Relaxed structures: P6/mmm ZrB2(0001) on F-43m InP(111)B

7 cells of ZrB2(0001) on 4 of InP(111)B, with [1-540] along [10-1]; the film is strained by −0.6% and −0.6% in the plane and +0.5% along its normal. The learned potential PET-MAD placed the film on the substrate, for up to three pairs of terminations. DFT then relaxed up to 6 Å on each side of the interface, with the rest of the substrate held and the rest of the film rigid, and the same atoms of each slab alone.

The interface (56 B, 28 In, 28 P and 28 Zr atoms), relaxed in r2SCAN+rVV10:
140
Lattice="8.3241 0 0 -4.162 7.2089 0 0 0 50.4" pbc="T T F"
P -2.079 6.01 6.71
In -2.077 3.839 8.279
In -3.952 7.098 8.285
In -0.203 7.091 8.286
P 6.247 1.202 8.868
In 2.088 3.614 9.169
P 2.087 1.191 9.459
P -0.014 4.817 9.459
P 4.189 4.822 9.46
In 6.242 1.203 11.648
In 2.081 1.203 11.985
In 0.002 4.806 11.984
In 4.161 4.806 11.985
P 0 2.403 12.745
P 4.162 2.403 12.745
P -2.081 6.007 12.745
P 2.081 6.007 12.745
In 0 2.403 15.293
In 4.162 2.403 15.293
In -2.081 6.007 15.293
In 2.081 6.007 15.293
P 0 0 16.143
P 4.162 0 16.143
P -2.081 3.604 16.143
P 2.081 3.604 16.143
In 0 0 18.692
In 4.162 0 18.692
In -2.081 3.604 18.692
In 2.081 3.604 18.692
P 2.081 1.202 19.541
P 6.243 1.202 19.541
P 0 4.806 19.541
P 4.162 4.806 19.541
In 2.081 1.202 22.09
In 6.243 1.202 22.09
In 0 4.806 22.09
In 4.162 4.806 22.09
P 0 2.403 22.939
P 4.162 2.403 22.939
P -2.081 6.007 22.939
P 2.081 6.007 22.939
In 0.014 2.47 25.458
In -2.07 5.994 25.464
In 2.079 6.009 25.464
In 4.157 2.388 25.568
P 0.011 0.047 26.227
P -2.061 3.615 26.348
P 0.003 7.151 26.345
P 2.072 3.644 26.389
In 0.071 0.138 28.724
In -1.591 3.847 28.847
In -0.028 6.519 28.821
In 1.657 3.923 28.906
P 2.385 1.278 29.424
P 6.052 1.251 29.416
P 4.282 4.878 29.427
Zr -0.105 4.733 31.373
Zr 2.822 5.758 31.434
Zr -2.524 6.778 31.434
Zr 4.59 0.622 31.497
Zr -0.745 1.665 31.464
Zr 5.218 3.678 31.513
Zr 2.232 2.667 31.56
B 6.401 0.269 33.184
B 2.821 0.942 33.209
B 1.048 1.288 33.187
B 5.817 1.977 33.212
B 4.025 2.325 33.211
B 0.451 3.029 33.193
B -1.318 3.363 33.198
B 3.426 4.063 33.196
B 1.634 4.41 33.201
B -1.923 5.068 33.175
B 4.611 5.418 33.186
B 1.037 6.11 33.181
B -0.747 6.438 33.181
B 4.021 7.13 33.186
Zr 4.613 0.607 34.971
Zr -0.735 1.642 34.976
Zr 2.233 2.675 34.976
Zr 5.214 3.704 34.97
Zr -0.144 4.737 34.978
Zr 2.832 5.764 34.969
Zr -2.523 6.788 34.972
B 6.398 0.27 36.747
B 2.831 0.956 36.747
B 1.047 1.3 36.747
B 5.804 1.986 36.747
B 4.02 2.329 36.747
B 0.452 3.016 36.747
B -1.331 3.359 36.747
B 3.425 4.046 36.747
B 1.642 4.389 36.747
B -1.926 5.076 36.747
B 4.615 5.419 36.747
B 1.047 6.106 36.747
B -0.737 6.449 36.747
B 4.02 7.135 36.747
Zr 4.615 0.613 38.53
Zr -0.737 1.643 38.53
Zr 2.236 2.673 38.53
Zr 5.209 3.703 38.53
Zr -0.142 4.732 38.53
Zr 2.831 5.762 38.53
Zr -2.52 6.792 38.53
B 6.398 0.269 40.3
B 2.831 0.956 40.301
B 1.047 1.299 40.3
B 5.804 1.985 40.301
B 4.02 2.329 40.3
B 0.452 3.015 40.301
B -1.332 3.358 40.3
B 3.425 4.045 40.301
B 1.641 4.388 40.3
B -1.926 5.075 40.301
B 4.614 5.418 40.3
B 1.047 6.105 40.301
B -0.737 6.448 40.3
B 4.02 7.135 40.301
Zr 4.614 0.611 42.092
Zr -0.738 1.641 42.092
Zr 2.235 2.671 42.092
Zr 5.208 3.701 42.092
Zr -0.143 4.731 42.092
Zr 2.83 5.76 42.092
Zr -2.521 6.79 42.092
B 6.399 0.269 43.741
B 2.83 0.953 43.739
B 1.048 1.299 43.741
B 5.803 1.983 43.739
B 4.021 2.329 43.741
B 0.452 3.013 43.739
B -1.33 3.358 43.741
B 3.425 4.042 43.739
B 1.643 4.388 43.741
B -1.926 5.072 43.739
B 4.615 5.418 43.741
B 1.047 6.102 43.739
B -0.736 6.448 43.741
B 4.019 7.132 43.739

The strained slab of P6/mmm ZrB2(0001) alone (56 B and 28 Zr atoms), relaxed in r2SCAN+rVV10:
84
Lattice="8.3241 0 0 -4.162 7.2089 0 0 0 25.6" pbc="T T F"
Zr 4.639 0.622 6.684
Zr -0.712 1.651 6.684
Zr 2.26 2.681 6.684
Zr 5.233 3.711 6.684
Zr -0.118 4.741 6.684
Zr 2.855 5.771 6.684
Zr -2.496 6.801 6.684
B 6.419 0.281 8.385
B 2.859 0.963 8.385
B 1.068 1.311 8.385
B 5.832 1.993 8.385
B 4.041 2.34 8.385
B 0.481 3.022 8.385
B -1.311 3.37 8.385
B 3.453 4.052 8.385
B 1.662 4.4 8.385
B -1.898 5.082 8.385
B 4.635 5.43 8.385
B 1.075 6.112 8.385
B -0.716 6.46 8.385
B 4.048 7.142 8.385
Zr 4.639 0.622 10.167
Zr -0.712 1.651 10.167
Zr 2.261 2.681 10.167
Zr 5.234 3.711 10.167
Zr -0.118 4.741 10.167
Zr 2.855 5.771 10.167
Zr -2.496 6.801 10.167
B 6.423 0.278 11.944
B 2.855 0.965 11.944
B 1.071 1.308 11.944
B 5.828 1.995 11.944
B 4.044 2.338 11.944
B 0.477 3.025 11.944
B -1.307 3.368 11.944
B 3.45 4.054 11.944
B 1.666 4.398 11.944
B -1.901 5.084 11.944
B 4.639 5.428 11.944
B 1.071 6.114 11.944
B -0.712 6.457 11.944
B 4.044 7.144 11.944
Zr 4.639 0.622 13.727
Zr -0.712 1.651 13.727
Zr 2.261 2.681 13.727
Zr 5.233 3.711 13.727
Zr -0.118 4.741 13.727
Zr 2.855 5.771 13.727
Zr -2.496 6.801 13.727
B 6.422 0.278 15.497
B 2.855 0.964 15.498
B 1.071 1.307 15.497
B 5.828 1.994 15.498
B 4.044 2.337 15.497
B 0.477 3.024 15.498
B -1.307 3.367 15.497
B 3.45 4.054 15.498
B 1.666 4.397 15.497
B -1.902 5.083 15.498
B 4.639 5.427 15.497
B 1.071 6.113 15.498
B -0.713 6.457 15.497
B 4.044 7.143 15.498
Zr 4.638 0.62 17.289
Zr -0.713 1.65 17.289
Zr 2.26 2.679 17.289
Zr 5.232 3.709 17.289
Zr -0.119 4.739 17.289
Zr 2.854 5.769 17.289
Zr -2.497 6.799 17.289
B 6.424 0.278 18.938
B 2.855 0.962 18.936
B 1.072 1.307 18.938
B 5.828 1.991 18.936
B 4.045 2.337 18.938
B 0.476 3.021 18.936
B -1.306 3.367 18.938
B 3.449 4.051 18.936
B 1.667 4.397 18.938
B -1.902 5.081 18.936
B 4.64 5.427 18.938
B 1.071 6.111 18.936
B -0.711 6.457 18.938
B 4.044 7.141 18.936
